Relaxed surfaces of BaHf6N9 (R-3)

Miller indices refer to the conventional cell with roughly a = 5.6 Å, c = 27.6 Å. A slab's termination, or an adsorbate's site, needn't be the most stable one. Unless it was free, the lattice is the bulk crystal's, which may come from another functional.

A (0001) slab (4 Ba, 24 Hf and 36 N atoms), relaxed in r2SCAN:
64
Lattice="5.6182 0 0 0 9.731 0 0 0 34.2037" pbc="T T F"
Ba 5.573 9.728 8.286
N 0.894 1.53 10.132
N 0.892 8.193 10.131
N 3.738 3.201 10.179
N 0.928 4.864 10.151
N 3.741 6.52 10.178
N 3.799 9.729 10.158
Hf 1.846 3.241 10.98
Hf 4.66 4.858 10.988
Hf 1.853 6.487 10.979
Hf 1.916 9.723 11.135
Hf 4.668 1.656 11.156
Hf 4.661 8.071 11.155
N 2.807 1.599 12.516
N 5.615 3.229 12.473
N 2.784 4.861 12.463
N 5.613 6.499 12.489
N 2.805 8.12 12.498
N 0.015 9.727 12.566
Hf 3.716 3.247 13.914
Hf 0.94 4.876 13.87
Hf 3.743 6.463 13.914
Hf 3.761 0.015 13.985
Hf 0.947 1.596 13.951
Hf 0.914 8.105 13.95
N 1.833 3.256 14.832
N 4.7 4.833 14.816
N 1.885 6.496 14.835
N 4.695 1.67 14.864
N 4.638 8.087 14.867
N 1.886 9.692 14.884
Ba 0.005 3.304 17.08
Ba 2.804 8.049 17.124
N 0.923 1.66 19.32
N 3.79 3.266 19.337
N 3.733 9.683 19.339
N 0.924 4.857 19.369
N 3.728 6.52 19.387
N 0.976 8.097 19.372
Hf 4.667 1.606 20.219
Hf 1.862 0.026 20.253
Hf 1.895 3.248 20.254
Hf 4.684 4.89 20.29
Hf 1.869 6.476 20.334
Hf 4.711 8.106 20.29
N 2.794 1.625 21.638
N 0.002 0.023 21.688
N 0.004 3.233 21.706
N 2.815 4.854 21.715
N 0.025 6.492 21.741
N 2.813 8.124 21.731
Hf 3.766 3.282 23.048
Hf 3.759 9.697 23.047
Hf 0.893 1.63 23.069
Hf 0.956 4.866 23.225
Hf 3.767 6.494 23.216
Hf 0.963 8.112 23.224
N 4.629 1.624 24.046
N 4.686 4.833 24.026
N 4.689 8.152 24.024
N 1.915 0.092 24.072
N 1.917 3.16 24.073
N 1.881 6.489 24.053
Ba 2.854 1.624 25.918

A (0001) slab (2 Ba, 12 Hf and 18 N atoms), relaxed in r2SCAN with the first 13 atoms held:
32
Lattice="5.6182 0 0 -2.8091 4.8655 0 0 0 31.9514" pbc="T T F"
N 0 0 12.517
N 2.809 1.622 12.501
N 0 3.244 12.484
Hf 3.76 0.017 13.93
Hf 0.944 1.601 13.93
Hf 3.724 3.247 13.93
N -0.919 1.655 14.85
N 1.836 3.242 14.85
N -0.917 4.834 14.85
Ba 0 3.244 17.102
N 0.917 1.653 19.354
N -1.836 3.245 19.354
N 0.919 4.833 19.354
Ba 0 0 8.306
N 3.812 0.001 10.118
N 0.905 1.564 10.118
N 3.711 3.3 10.118
Hf -0.949 1.653 11.134
Hf 1.852 3.217 11.134
Hf -0.903 4.861 11.134
Hf 1.863 0.017 20.294
Hf 4.672 1.605 20.294
Hf 1.892 3.243 20.294
N 0 0 21.666
N 2.809 1.622 21.665
N 0 3.244 21.68
Hf 0.935 1.624 23.168
Hf -1.87 3.244 23.168
Hf 0.935 4.863 23.168
N 1.872 0.001 23.973
N 4.681 1.62 23.973
N 1.874 3.244 23.973
